Relaxed surfaces of Ir2Si (P4/nmm)

Miller indices refer to the conventional cell with roughly a = 3.9 Å, c = 5.8 Å. A slab's termination, or an adsorbate's site, needn't be the most stable one. Unless it was free, the lattice is the bulk crystal's, which may come from another functional.

A (111) slab (20 Ir and 10 Si atoms), relaxed in r2SCAN with the first 8 atoms held:
30
Lattice="5.3857 0 0 2.6928 6.5038 0 0 0 25.3397" pbc="T T F"
Si 5.386 1.243 10.826
Si 2.693 3.96 12.062
Ir 5.386 4.561 12.336
Ir 1.346 2.044 12.67
Ir 4.039 2.044 12.67
Ir 2.693 6.031 13.004
Si 2.693 0.128 13.277
Si 5.386 2.845 14.514
Si 2.693 6.083 7.425
Ir 4.125 4.22 7.721
Ir 6.646 4.22 7.721
Ir 2.693 0.122 7.81
Ir 5.386 1.701 8.277
Si 2.693 2.372 8.282
Si 5.386 5.064 9.631
Ir 2.693 5.639 9.913
Ir 1.357 3.159 10.202
Ir 4.029 3.159 10.202
Ir 2.693 0.595 10.703
Ir 2.693 3.493 14.636
Ir 1.357 0.929 15.138
Ir 4.029 0.929 15.138
Ir 5.386 4.952 15.426
Si 2.693 5.528 15.708
Si 2.693 1.716 17.057
Ir 5.386 2.387 17.062
Ir 2.693 3.966 17.53
Ir 3.953 6.372 17.619
Ir 6.818 6.372 17.619
Si 5.386 4.509 17.915

A (110) slab (40 Ir and 20 Si atoms), relaxed in r2SCAN with the first 16 atoms held:
60
Lattice="8.0033 0 0 0.755 7.9676 0 0 0 27.7842" pbc="T T F"
Ir 7.097 0.996 12.546
Ir 5.285 2.988 12.546
Ir 3.473 4.98 12.546
Ir 1.661 6.972 12.546
Si 1.104 1.005 13.892
Si 5.087 0.987 13.892
Ir 2.787 2.535 13.892
Ir 7.784 3.441 13.892
Si 1.463 4.971 13.892
Si 5.483 4.988 13.892
Ir 7.166 6.519 13.892
Ir 4.16 7.424 13.892
Ir 7.097 0.996 15.238
Ir 5.285 2.988 15.238
Ir 3.473 4.98 15.238
Ir 1.661 6.972 15.238
Ir 1.06 6.563 7.441
Ir 6.671 7.207 7.777
Si 1.671 4.441 8.213
Si 1.128 0.744 8.269
Si 4.859 1.222 8.536
Ir 8.069 2.801 8.556
Si 5.371 5.54 8.589
Ir 3.975 7.552 8.805
Ir 2.824 2.398 8.895
Ir 7.606 5.292 9.482
Ir 5.513 3.319 9.553
Ir 3.366 4.986 9.725
Ir 6.78 0.84 9.84
Ir 1.583 7.066 9.898
Si 7.339 2.884 11.012
Si 3.392 2.937 11.12
Si 3.619 6.992 11.157
Si 7.602 6.923 11.336
Ir 4.573 0.548 11.419
Ir 1.658 1.379 11.447
Ir 5.727 5.644 11.416
Ir 1.179 4.156 11.502
Ir 4.533 0.613 16.337
Ir 5.767 5.803 16.283
Ir 1.618 1.444 16.365
Si 7.347 3.036 16.449
Ir 1.219 4.316 16.369
Si 3.327 2.968 16.627
Si 3.554 7.022 16.664
Si 7.61 7.075 16.772
Ir 7.414 1.152 17.944
Ir 5.364 2.894 17.886
Ir 3.58 4.974 18.06
Ir 1.434 6.64 18.231
Ir 7.344 4.668 18.302
Ir 4.122 7.562 18.889
Ir 2.972 2.408 18.98
Si 1.332 0.77 19.249
Si 1.576 4.42 19.195
Ir 6.881 7.158 19.229
Si 5.063 1.248 19.515
Si 5.276 5.519 19.571
Ir 0.275 2.752 20.007
Ir 5.887 3.396 20.343

A (211) slab (28 Ir and 14 Si atoms), relaxed in r2SCAN with the first 16 atoms held:
42
Lattice="7.0392 0 0 -2.9187 7.4522 0 0 0 25.77" pbc="T T F"
Ir 1.545 7.417 10.839
Ir -1.296 7.041 11.062
Ir 1.296 2.689 11.434
Ir 5.494 2.314 11.657
Si 3.208 1.632 12.063
Si 1.771 5.346 12.07
Ir -0.515 4.664 12.476
Ir 3.683 4.288 12.699
Ir 3.356 7.388 13.071
Ir 0.515 7.013 13.294
Si -0.29 2.593 13.707
Si -1.771 6.331 13.7
Ir 4.464 1.911 14.113
Ir 1.623 1.535 14.336
Ir 1.296 4.635 14.708
Ir -1.545 4.26 14.931
Ir 1.341 5.466 7.631
Si 3.574 6.257 7.614
Ir 5.313 0.633 8.392
Ir -1.463 5.56 8.41
Ir 0.932 0.943 8.549
Si 1.507 3.302 8.656
Si 0.149 7.276 8.767
Ir -0.941 2.96 8.932
Ir 3.426 2.242 9.519
Ir 3.086 4.985 9.728
Ir 0.515 4.986 10.08
Si 6.717 0.71 10.485
Si 5.146 4.461 10.558
Si 1.893 7.216 15.212
Si 3.24 3.515 15.285
Ir -0.515 6.691 15.69
Ir 3.953 6.691 16.042
Ir -0.507 1.983 16.251
Ir 3.86 1.264 16.838
Si -0.149 4.401 17.003
Si 1.412 0.923 17.114
Ir 1.987 3.282 17.221
Ir 4.645 3.592 17.378
Ir 1.463 6.117 17.36
Ir -1.341 6.211 18.139
Si 3.465 5.42 18.156

A (001) slab (24 Ir and 12 Si atoms), relaxed in r2SCAN with the first 20 atoms held:
36
Lattice="3.8082 0 0 0 7.6165 0 0 0 32.0803" pbc="T T F"
Si 2.856 0.952 11.587
Si 2.856 4.76 11.587
Ir 0.952 0.952 13.08
Ir 2.856 2.856 13.08
Ir 0.952 4.76 13.08
Ir 2.856 6.664 13.08
Si 0.952 2.856 14.573
Si 0.952 6.664 14.573
Ir 2.856 0.952 15.233
Ir 2.856 4.76 15.233
Ir 0.952 2.856 16.847
Ir 0.952 6.664 16.847
Si 2.856 0.952 17.507
Si 2.856 4.76 17.507
Ir 0.952 0.952 19
Ir 2.856 2.856 19
Ir 0.952 4.76 19
Ir 2.856 6.664 19
Si 0.952 2.856 20.493
Si 0.952 6.664 20.493
Ir 0.952 4.657 7.753
Si 0.952 1.843 8.433
Si 0.952 6.786 8.62
Ir 2.856 3.128 8.657
Ir 2.856 0.564 9.28
Ir 2.856 5.501 9.404
Ir 0.952 2.377 10.778
Ir 0.952 6.662 11.038
Ir 2.856 4.763 21.042
Ir 2.856 1.431 21.303
Ir 0.952 5.924 22.676
Ir 0.952 3.244 22.8
Ir 0.952 0.681 23.423
Si 2.856 4.639 23.46
Si 2.856 1.965 23.647
Ir 2.856 6.767 24.327
